Relaxed structures: GaTaO4

Biaxial strain was applied to GaTaO4 in the (001) plane. Positive strain is tensile. The atoms and the rest of the lattice relaxed, so that the only stress is the imposed one.

GaTaO4 (P2/c), +1% biaxial strain in the (001) plane, relaxed in HSE06:
{"group": "P2/c", "cell": {"a": 4.642, "b": 5.628, "c": 4.924, "beta": 90.2}, "sites": [["Ga", "2e", 0, 0.1642, 0.75], ["O", "4g", 0.2286, 0.1156, 0.4201], ["O", "4g", 0.2743, 0.3864, 0.9198], ["Ta", "2f", 0.5, 0.3195, 0.25]]}

GaTaO4 (P2/c), +1% biaxial strain in the (001) plane, relaxed in PBEsol:
{"group": "P2/c", "cell": {"a": 4.643, "b": 5.631, "c": 4.926, "beta": 90.34}, "sites": [["Ga", "2e", 0, 0.1637, 0.75], ["O", "4g", 0.2291, 0.1148, 0.4201], ["O", "4g", 0.2732, 0.3873, 0.9191], ["Ta", "2f", 0.5, 0.3202, 0.25]]}

GaTaO4 (P2/c), +1% biaxial strain in the (001) plane, relaxed in r2SCAN:
{"group": "P2/c", "cell": {"a": 4.64, "b": 5.631, "c": 4.926, "beta": 90.36}, "sites": [["Ga", "2e", 0, 0.1639, 0.75], ["O", "4g", 0.2288, 0.1147, 0.4204], ["O", "4g", 0.2729, 0.3863, 0.9192], ["Ta", "2f", 0.5, 0.3191, 0.25]]}

GaTaO4 (P2/c), +2% biaxial strain in the (001) plane, relaxed in HSE06:
{"group": "P2/c", "cell": {"a": 4.688, "b": 5.684, "c": 4.885, "beta": 90.04}, "sites": [["Ga", "2e", 0, 0.167, 0.75], ["O", "4g", 0.2285, 0.1167, 0.0796], ["O", "4g", 0.2753, 0.3868, 0.5801], ["Ta", "2f", 0.5, 0.3185, 0.25]]}

GaTaO4 (P2/c), +2% biaxial strain in the (001) plane, relaxed in PBEsol:
{"group": "P2/c", "cell": {"a": 4.689, "b": 5.687, "c": 4.886, "beta": 90.14}, "sites": [["Ga", "2e", 0, 0.1663, 0.75], ["O", "4g", 0.2289, 0.1157, 0.4201], ["O", "4g", 0.2743, 0.3878, 0.919], ["Ta", "2f", 0.5, 0.3192, 0.25]]}

GaTaO4 (P2/c), +2% biaxial strain in the (001) plane, relaxed in r2SCAN:
{"group": "P2/c", "cell": {"a": 4.686, "b": 5.686, "c": 4.887, "beta": 90.15}, "sites": [["Ga", "2e", 0, 0.1666, 0.75], ["O", "4g", 0.2287, 0.1156, 0.4206], ["O", "4g", 0.274, 0.3867, 0.9193], ["Ta", "2f", 0.5, 0.3179, 0.25]]}

GaTaO4 (P2/c), +3% biaxial strain in the (001) plane, relaxed in HSE06:
{"group": "P2/c", "cell": {"a": 4.734, "b": 5.739, "c": 4.847, "beta": 90.33}, "sites": [["Ga", "2e", 0, 0.171, 0.75], ["O", "4g", 0.2285, 0.1182, 0.0786], ["O", "4g", 0.2764, 0.3873, 0.5796], ["Ta", "2f", 0.5, 0.3174, 0.25]]}

GaTaO4 (P2/c), +3% biaxial strain in the (001) plane, relaxed in PBEsol:
{"group": "P2/c", "cell": {"a": 4.735, "b": 5.743, "c": 4.848, "beta": 90.1}, "sites": [["Ga", "2e", 0, 0.1696, 0.75], ["O", "4g", 0.2288, 0.117, 0.0794], ["O", "4g", 0.2754, 0.3883, 0.5808], ["Ta", "2f", 0.5, 0.3181, 0.25]]}

GaTaO4 (P2/c), +3% biaxial strain in the (001) plane, relaxed in r2SCAN:
{"group": "P2/c", "cell": {"a": 4.732, "b": 5.742, "c": 4.849, "beta": 90.1}, "sites": [["Ga", "2e", 0, 0.1702, 0.75], ["O", "4g", 0.2286, 0.1169, 0.0787], ["O", "4g", 0.275, 0.3872, 0.5804], ["Ta", "2f", 0.5, 0.3167, 0.25]]}

GaTaO4 (P2/c), +3% biaxial strain in the (001) plane, other dimensions held, relaxed in HSE06:
{"group": "P2/c", "cell": {"a": 4.734, "b": 5.739, "c": 4.963, "beta": 90.41}, "sites": [["Ga", "2e", 0, 0.1652, 0.75], ["O", "4g", 0.2282, 0.1202, 0.4187], ["O", "4g", 0.2782, 0.3849, 0.9201], ["Ta", "2f", 0.5, 0.3198, 0.25]]}

GaTaO4 (P2/c), +3% biaxial strain in the (001) plane, other dimensions held, relaxed in PBEsol:
{"group": "P2/c", "cell": {"a": 4.735, "b": 5.743, "c": 4.966, "beta": 90.53}, "sites": [["Ga", "2e", 0, 0.1641, 0.75], ["O", "4g", 0.2284, 0.1194, 0.4182], ["O", "4g", 0.2775, 0.3857, 0.9191], ["Ta", "2f", 0.5, 0.3208, 0.25]]}

GaTaO4 (P2/c), +3% biaxial strain in the (001) plane, other dimensions held, relaxed in r2SCAN:
{"group": "P2/c", "cell": {"a": 4.732, "b": 5.742, "c": 4.966, "beta": 90.54}, "sites": [["Ga", "2e", 0, 0.1649, 0.75], ["O", "4g", 0.2283, 0.119, 0.4188], ["O", "4g", 0.2769, 0.3848, 0.9195], ["Ta", "2f", 0.5, 0.3192, 0.25]]}
